Relaxed structures: I41/amd Sn(110) on P21/m HfSe3(001)

6 cells of Sn(110) on 4 of HfSe3(001), with [001] along [1-10]; the film is strained by +3.0% and −1.5% in the plane and −0.3% along its normal. The learned potential PET-MAD placed the film on the substrate, for up to three pairs of terminations. DFT then relaxed up to 6 Å on each side of the interface, with the rest of the substrate held and the rest of the film rigid, and the same atoms of each slab alone.

The interface (Hf24Se72Sn36), relaxed in r2SCAN+rVV10:
132
Lattice="3.723 5.3766 0 -11.1691 5.3766 0 0 0 51.2" pbc="T T F"
Se -2.799 2.143 6.7
Se 0.925 2.143 6.7
Se -10.237 5.163 6.679
Se -6.514 5.163 6.679
Se -2.791 5.163 6.679
Se 0.932 5.163 6.679
Se -6.522 7.519 6.7
Se -2.798 7.519 6.7
Hf -0.933 0.96 8.3
Hf -8.38 6.336 8.3
Hf -4.657 6.336 8.3
Hf -0.933 6.336 8.3
Se -4.654 3.65 9.29
Se -0.93 3.65 9.29
Se -8.377 9.026 9.29
Se -4.654 9.026 9.29
Se -10.24 6.333 10.27
Se -6.516 6.333 10.27
Se -2.793 6.333 10.27
Se 0.93 6.333 10.27
Hf -6.515 3.645 11.257
Hf -2.792 3.645 11.257
Hf 0.931 3.645 11.257
Hf -6.515 9.022 11.257
Se -4.654 2.452 12.855
Se -0.931 2.452 12.855
Se -8.377 4.816 12.887
Se -4.654 4.816 12.887
Se -0.931 4.816 12.887
Se 2.792 4.816 12.887
Se -8.377 7.828 12.855
Se -4.654 7.828 12.855
Se -6.515 3.378 16.13
Se -2.792 3.378 16.13
Se 0.931 3.378 16.13
Se -10.238 6.39 16.098
Se -6.515 6.39 16.098
Se -2.792 6.39 16.098
Se 0.931 6.39 16.098
Se -6.515 8.754 16.13
Hf -0.931 2.184 17.727
Hf -8.377 7.561 17.727
Hf -4.654 7.561 17.727
Hf -0.931 7.561 17.727
Se -8.377 4.875 18.706
Se -4.654 4.875 18.706
Se -0.931 4.875 18.706
Se 2.792 4.875 18.706
Se -2.792 2.185 19.694
Se 0.931 2.185 19.694
Se -6.515 7.561 19.694
Se -2.792 7.561 19.694
Hf -6.515 4.876 20.673
Hf -2.792 4.876 20.673
Hf 0.931 4.876 20.673
Hf -6.515 10.253 20.673
Se -0.931 0.67 22.302
Se -4.654 3.683 22.27
Se -0.931 3.683 22.27
Se -8.377 6.047 22.302
Se -4.654 6.047 22.302
Se -0.931 6.047 22.302
Se -8.377 9.059 22.27
Se -4.654 9.059 22.27
Se -2.792 2.244 25.513
Se 0.931 2.244 25.513
Se -6.515 4.609 25.545
Se -2.792 4.609 25.545
Se 0.931 4.609 25.545
Se -6.515 7.621 25.513
Se -2.792 7.621 25.513
Se -6.515 9.985 25.545
Hf -4.654 3.415 27.143
Hf -0.931 3.415 27.143
Hf -8.377 8.792 27.143
Hf -4.654 8.792 27.143
Se -0.923 0.729 28.141
Se -0.95 6.116 28.139
Se -8.362 6.096 28.154
Se -4.664 6.109 28.154
Se -6.513 3.419 29.094
Se -2.783 3.431 29.1
Se 0.93 3.417 29.106
Se -6.533 8.781 29.101
Hf -10.221 6.067 30.104
Hf -6.508 6.074 30.15
Hf -2.808 6.149 30.128
Hf 0.914 6.144 30.082
Se -4.627 4.714 31.629
Se -0.919 4.861 31.641
Se -4.687 7.529 31.62
Se -0.913 1.972 31.683
Se -8.386 4.703 31.665
Se 2.761 4.886 31.694
Se -8.395 7.418 31.661
Se -0.928 7.439 31.68
Sn -4.526 6.085 34.291
Sn -8.957 6.791 34.405
Sn -2.206 2.311 34.48
Sn -6.487 3.276 34.541
Sn -0.208 5.207 34.512
Sn -6.989 9.721 34.483
Sn 1.691 3.716 36.233
Sn -2.651 4.713 36.266
Sn -6.91 5.703 36.266
Sn -5.196 8.379 36.432
Sn -0.361 1.14 36.471
Sn -0.918 7.511 36.519
Sn -0.619 3.829 38.364
Sn -4.961 4.714 38.41
Sn -9.319 5.581 38.377
Sn -7.59 8.225 38.447
Sn 1.093 6.401 38.465
Sn -3.262 7.299 38.467
Sn 0.877 2.219 40.5
Sn -3.466 3.115 40.5
Sn -7.81 4.011 40.5
Sn 2.739 4.907 40.5
Sn -1.605 5.803 40.5
Sn -5.948 6.699 40.5
Sn -1.304 2.654 42.585
Sn -5.647 3.55 42.585
Sn 0.558 5.343 42.585
Sn -3.786 6.239 42.585
Sn -8.129 7.135 42.585
Sn -6.268 9.823 42.585
Sn -0.024 0.886 44.598
Sn 1.837 3.575 44.598
Sn -2.506 4.471 44.598
Sn -6.85 5.367 44.598
Sn -0.645 7.159 44.598
Sn -4.988 8.055 44.598

The strained slab of I41/amd Sn(110) alone (Sn36), relaxed in r2SCAN+rVV10:
36
Lattice="3.723 5.3766 0 -11.1691 5.3766 0 0 0 24" pbc="T T F"
Sn -2.1 2.426 6.859
Sn -6.45 3.318 6.863
Sn -0.246 5.109 6.864
Sn -4.582 6.011 6.86
Sn -8.934 6.9 6.864
Sn -7.065 9.594 6.858
Sn -0.235 1.123 8.767
Sn 1.633 3.813 8.762
Sn -2.716 4.708 8.768
Sn -7.053 5.607 8.763
Sn -0.848 7.399 8.762
Sn -5.197 8.294 8.766
Sn -0.755 3.791 10.931
Sn -5.106 4.683 10.934
Sn -9.445 5.581 10.932
Sn 1.101 6.476 10.933
Sn -3.238 7.374 10.931
Sn -7.587 8.267 10.933
Sn 0.868 2.274 13.004
Sn -3.476 3.17 13.004
Sn -7.819 4.066 13.004
Sn 2.73 4.962 13.004
Sn -1.614 5.859 13.004
Sn -5.958 6.755 13.004
Sn -1.313 2.71 15.089
Sn -5.657 3.606 15.089
Sn 0.549 5.398 15.089
Sn -3.795 6.294 15.089
Sn -8.139 7.19 15.089
Sn -6.277 9.879 15.089
Sn -0.034 0.942 17.102
Sn 1.828 3.63 17.102
Sn -2.516 4.526 17.102
Sn -6.859 5.422 17.102
Sn -0.654 7.215 17.102
Sn -4.998 8.111 17.102
